Relaxed structures from a DFT study of Hf on Mo's site beside a vacancy of S in free-standing monolayer 2H-MoS2

They can include metastable forms and reference structures, such as a clean host or a free molecule. Learned potentials proposed many of the starting structures, and made any amorphous part.

A slab (HfMo35S71, charge -1, net moment 1 μB), relaxed in rev-vdW-DF2:
107
Lattice="19.0201 0 0 -9.5101 16.4719 0 0 0 19" pbc="T T F"
S 3.196 1.846 7.908
S 15.823 1.847 7.912
S -0.001 1.938 7.852
S -1.622 4.625 7.897
S 1.621 4.626 7.894
S -7.851 15.48 7.886
S 7.851 15.481 7.888
S 6.353 1.839 7.976
S 9.511 1.837 7.998
S 12.668 1.839 7.98
S 4.768 4.59 7.98
S 7.929 4.583 8.005
S 11.092 4.583 8.007
S 14.252 4.589 7.984
S -3.18 7.335 7.983
S 0 7.349 7.958
S 3.18 7.336 7.981
S 6.344 7.325 8.006
S 9.51 7.322 8.016
S 12.676 7.324 8.008
S -4.749 10.057 7.998
S -1.585 10.071 7.986
S 1.585 10.072 7.986
S 4.749 10.058 7.998
S 7.923 10.058 8.008
S 11.097 10.058 8.008
S -6.314 12.775 7.978
S -3.157 12.801 7.984
S 0.001 12.808 7.987
S 3.157 12.802 7.986
S 6.314 12.775 7.979
S 9.509 12.794 7.989
S -4.711 15.542 7.954
S 4.712 15.542 7.958
S -1.571 15.553 7.981
S 1.573 15.554 7.983
Hf 0 0.03 9.409
Mo -1.572 2.801 9.406
Mo 1.572 2.801 9.403
Mo 3.196 0.012 9.476
Mo 6.352 0.001 9.538
Mo 12.668 0.001 9.541
Mo 15.824 0.013 9.48
Mo 4.746 2.749 9.524
Mo 14.274 2.749 9.528
Mo -3.163 5.499 9.537
Mo 0 5.484 9.482
Mo 3.163 5.499 9.534
Mo -1.585 8.237 9.545
Mo 1.585 8.237 9.544
Mo -7.896 13.7 9.529
Mo -4.742 13.721 9.542
Mo 4.742 13.721 9.544
Mo 7.896 13.7 9.531
Mo 9.51 -0.001 9.558
Mo 7.922 2.747 9.563
Mo 11.099 2.747 9.565
Mo 6.337 5.493 9.567
Mo 9.51 5.491 9.579
Mo 12.683 5.493 9.569
Mo -4.749 8.234 9.569
Mo 4.749 8.234 9.568
Mo 7.923 8.236 9.58
Mo 11.097 8.236 9.581
Mo -6.326 10.971 9.567
Mo -3.163 10.978 9.561
Mo 0 10.979 9.556
Mo 3.163 10.978 9.561
Mo 6.326 10.971 9.568
Mo 9.51 10.981 9.567
Mo -1.581 13.725 9.554
Mo 1.581 13.725 9.556
S 3.068 1.844 11.028
S 15.952 1.844 11.032
S 6.314 1.829 11.11
S 9.509 1.828 11.129
S 12.705 1.829 11.114
S -1.537 4.529 11.057
S 1.538 4.528 11.055
S 4.733 4.564 11.109
S 7.917 4.571 11.138
S 11.102 4.571 11.139
S 14.287 4.565 11.113
S -3.153 7.309 11.122
S 0 7.289 11.088
S 3.153 7.308 11.121
S 6.33 7.317 11.141
S 9.51 7.321 11.148
S 12.689 7.318 11.142
S -4.742 10.063 11.137
S -1.579 10.057 11.124
S 1.579 10.057 11.123
S 4.742 10.062 11.137
S 7.922 10.074 11.14
S 11.098 10.074 11.14
S -6.326 12.813 11.118
S -3.167 12.815 11.122
S 0 12.81 11.124
S 3.167 12.815 11.123
S 6.327 12.813 11.119
S 9.511 12.837 11.104
S -7.887 15.577 11.071
S -4.763 15.576 11.082
S -1.589 15.558 11.119
S 1.588 15.558 11.121
S 4.763 15.576 11.086
S 7.889 15.577 11.073

A slab (HfMo35S71, charge -2), relaxed in rev-vdW-DF2:
107
Lattice="19.0201 0 0 -9.5101 16.4719 0 0 0 19" pbc="T T F"
S 0 1.913 7.819
S -1.606 4.603 7.93
S 1.607 4.603 7.931
S -7.873 15.507 7.939
S 7.875 15.508 7.939
S 3.177 1.842 7.964
S 6.343 1.834 8.028
S 9.51 1.834 8.044
S 12.676 1.834 8.027
S 15.843 1.842 7.963
S 4.761 4.583 8.02
S 7.926 4.577 8.047
S 11.094 4.577 8.046
S 14.26 4.583 8.018
S -3.175 7.332 8.012
S 3.176 7.332 8.013
S 6.341 7.323 8.042
S 12.679 7.323 8.042
S 0 7.352 7.986
S -4.749 10.064 8.034
S -1.585 10.078 8.019
S 1.585 10.078 8.019
S 4.75 10.063 8.034
S 7.923 10.064 8.044
S 11.098 10.064 8.045
S -6.323 12.792 8.023
S -3.161 12.809 8.028
S 0 12.815 8.028
S 3.161 12.809 8.027
S 6.323 12.792 8.022
S 9.51 12.806 8.033
S -4.729 15.549 8.009
S 4.73 15.549 8.008
S -1.577 15.557 8.031
S 1.577 15.557 8.03
S 9.51 7.321 8.052
Mo -1.534 2.778 9.448
Mo 1.534 2.778 9.449
Mo 3.185 0.014 9.542
Mo 15.835 0.014 9.541
Hf 0.001 0.071 9.501
Mo 0 5.489 9.51
Mo 9.51 -0.002 9.604
Mo 4.734 2.749 9.571
Mo 7.918 2.744 9.609
Mo 11.102 2.744 9.608
Mo 14.286 2.749 9.569
Mo -3.155 5.493 9.563
Mo 3.155 5.493 9.564
Mo 6.332 5.491 9.604
Mo 9.51 5.49 9.616
Mo 12.689 5.49 9.603
Mo -4.744 8.234 9.6
Mo -1.582 8.239 9.574
Mo 1.582 8.239 9.574
Mo 4.744 8.234 9.6
Mo 7.921 8.236 9.614
Mo 11.099 8.236 9.614
Mo -6.326 10.977 9.604
Mo -3.162 10.981 9.597
Mo 0 10.982 9.591
Mo 3.163 10.981 9.597
Mo 6.326 10.977 9.604
Mo 9.51 10.983 9.606
Mo -7.904 13.709 9.581
Mo -4.746 13.724 9.59
Mo -1.581 13.726 9.598
Mo 1.582 13.726 9.598
Mo 4.746 13.724 9.589
Mo 7.904 13.709 9.58
Mo -3.165 16.47 9.59
Mo 3.166 16.47 9.589
S 3.048 1.845 11.077
S 15.971 1.845 11.076
S -1.522 4.52 11.088
S 1.522 4.521 11.089
S 4.722 4.568 11.148
S 14.298 4.568 11.147
S 0 7.292 11.117
S 9.51 12.833 11.149
S -7.897 15.575 11.147
S -4.768 15.573 11.141
S 4.768 15.573 11.139
S 7.897 15.576 11.146
S 6.306 1.83 11.158
S 9.51 1.829 11.173
S 12.715 1.83 11.156
S 7.914 4.573 11.176
S 11.107 4.573 11.176
S -3.146 7.304 11.15
S 3.147 7.305 11.15
S 6.326 7.319 11.173
S 9.51 7.323 11.181
S 12.694 7.318 11.173
S -4.741 10.062 11.17
S -1.578 10.057 11.157
S 1.578 10.057 11.156
S 4.741 10.063 11.17
S 7.92 10.074 11.174
S 11.1 10.074 11.174
S -6.331 12.815 11.163
S -3.168 12.813 11.164
S 0 12.808 11.165
S 3.168 12.814 11.164
S 6.331 12.816 11.162
S -1.589 15.557 11.166
S 1.59 15.557 11.166
